Relaxed surfaces of TbCa3As4Au2 (R-3m)

Miller indices refer to the conventional cell with roughly a = 4.3 Å, c = 42.7 Å. A slab's termination, or an adsorbate's site, needn't be the most stable one. Unless it was free, the lattice is the bulk crystal's, which may come from another functional.

A (1 0 -1 10) slab (16 As, 8 Au, 12 Ca and 4 Tb atoms), relaxed in r2SCAN:
40
Lattice="4.3303 0 0 0 19.2845 0 0 0 25.2169" pbc="T T F"
As 0 4.173 7.739
Ca 2.165 1.737 8.186
As 0 10.542 8.274
As 0 15.009 8.292
As 0 18.974 8.261
Ca 2.165 13.055 8.4
Ca 0 7.169 8.515
Au 2.165 9.486 8.472
Tb 2.165 17.021 8.488
Au 2.165 4.859 8.757
Au 0 11.835 10.466
As 2.165 6.642 10.599
Ca 0 4.04 10.993
As 2.165 2.007 11.138
Tb 0 0.007 11.185
Ca 0 15.204 11.217
As 2.165 17.245 11.318
Ca 2.165 9.662 11.447
As 2.165 12.708 11.617
Au 0 7.27 11.756
Au 2.165 14.446 13.461
As 0 9.008 13.6
Ca 0 12.054 13.77
As 0 4.47 13.899
Tb 2.165 2.424 14.032
Ca 2.165 6.512 14
As 0 0.424 14.079
Ca 2.165 17.675 14.224
As 0 15.073 14.617
Au 2.165 9.88 14.751
Au 0 16.856 16.46
Tb 0 4.695 16.729
Au 0 12.229 16.745
Ca 2.165 14.546 16.702
Ca 0 8.66 16.817
As 2.165 6.707 16.925
As 2.165 11.173 16.943
Ca 0 0.694 17.031
As 2.165 2.741 16.956
As 2.165 17.542 17.477

A (10-17) slab (32 As, 16 Au, 24 Ca and 8 Tb atoms), relaxed in r2SCAN:
80
Lattice="8.6606 0 0 -2.1652 17.0938 0 0 0 28.3378" pbc="T T F"
Ca 1.882 6.19 8.033
Au -0.119 8.615 8.184
As 2.328 8.967 8.618
As 6.163 8.93 8.663
Au 4.311 2.651 8.815
Ca 4.297 11.387 8.897
Ca 0.019 11.479 9.019
As 2.173 13.413 9.144
As 6.474 13.378 9.16
As 4.288 5.057 9.266
As 4.325 0.246 9.479
As 8.647 0.023 9.624
Tb -0.005 15.27 9.592
Tb 4.32 15.274 9.588
As 0.04 4.583 9.662
Ca 1.842 2.096 10.002
Ca 6.809 2.14 10.011
Au 6.452 5.298 10.506
Au 2.229 5.163 10.831
Ca 4.325 7.723 10.808
Au 2.146 10.03 10.897
Au 6.51 10.097 10.861
Ca -0.059 7.687 10.988
As -0.008 10.626 12.143
As 4.318 10.63 12.138
Ca 2.182 13.101 12.112
Ca 6.474 13.111 12.137
As 0.022 15.121 12.41
As 4.302 15.137 12.411
Tb 4.325 0.066 12.597
Tb 6.494 17.082 12.637
As 6.51 2.009 12.847
As 2.16 2.059 12.822
As 6.481 6.456 12.845
As 2.173 6.539 12.94
Ca -0.035 4.058 12.966
Ca 4.386 4.052 12.968
Au -0.043 7.043 14.075
Au 4.363 7.08 14.053
Ca 2.177 9.509 14.178
Ca 6.484 9.505 14.16
Au 4.298 11.934 14.285
Au 0.043 11.97 14.263
As 6.487 12.474 15.398
Ca 0.035 14.956 15.372
Ca 4.274 14.962 15.37
As 2.179 12.558 15.493
As 2.151 17.004 15.491
As 6.501 16.955 15.516
Tb 2.167 1.931 15.7
Tb 6.501 1.853 15.74
As -0.022 3.893 15.928
As 4.358 3.876 15.927
Ca 2.187 5.903 16.201
Ca 6.479 5.912 16.226
As 0.008 8.387 16.195
As 4.342 8.383 16.199
Ca 0.059 11.326 17.35
Au 6.514 8.984 17.441
Au 2.151 8.917 17.477
Ca 4.335 11.291 17.53
Au 6.431 13.851 17.506
Au 2.209 13.716 17.832
Ca -1.842 16.917 18.335
Ca 1.851 16.874 18.327
As 2.178 1.897 18.714
Tb 0.005 3.743 18.745
Tb 4.34 3.74 18.75
As -0.04 14.431 18.676
As 6.501 1.674 18.859
As 4.373 13.956 19.071
As 2.187 5.636 19.178
As 6.488 5.601 19.194
Ca -0.019 7.535 19.319
Ca 4.363 7.626 19.441
Au 4.35 16.363 19.523
As 6.333 10.047 19.719
As 2.498 10.083 19.675
Au 0.119 10.398 20.153
Ca 6.779 12.824 20.304

A (10-14) slab (12 As, 6 Au, 9 Ca and 3 Tb atoms), relaxed in r2SCAN:
30
Lattice="4.3303 0 0 0 15.5122 0 0 0 28.6108" pbc="T T F"
Au 0 9.456 7.994
As 2.165 9.194 8.985
Ca 0 11.938 9.672
As 2.165 13.77 10.271
Ca 0 7.944 10.873
Tb 0 0.04 11.038
Au 2.165 10.314 11.252
As 2.165 1.919 11.422
Ca 0 3.831 12.05
As 2.165 6.209 12.277
As 0 10.486 12.622
Ca 2.165 12.885 13.155
Au 0 6.565 13.614
As 0 14.809 13.754
Tb 2.165 1.209 14.305
Ca 2.165 8.965 14.305
As 0 3.121 14.857
Au 0 11.365 14.997
Ca 2.165 5.045 15.456
As 0 7.444 15.989
As 2.165 11.721 16.334
Ca 0 14.099 16.561
As 2.165 0.498 17.188
Au 2.165 7.616 17.359
Tb 0 2.378 17.572
Ca 0 9.986 17.738
As 2.165 4.159 18.34
Ca 0 5.992 18.939
As 2.165 8.736 19.626
Au 0 8.474 20.617

A (0001) slab (4 As, 2 Au, 3 Ca and 1 Tb atoms), relaxed in r2SCAN with the first 4 atoms held:
10
Lattice="4.3303 0 0 -2.1652 3.7502 0 0 0 28.0604" pbc="T T F"
As 0 0 11.815
Au 2.165 1.25 12.025
Ca 0 2.5 14.029
As 2.165 1.25 15.623
Au 0 0 7.829
As 2.165 1.25 7.765
Ca 0 2.5 9.804
Tb 0 0 17.113
As 0 2.5 18.897
Ca 2.165 1.25 20.139
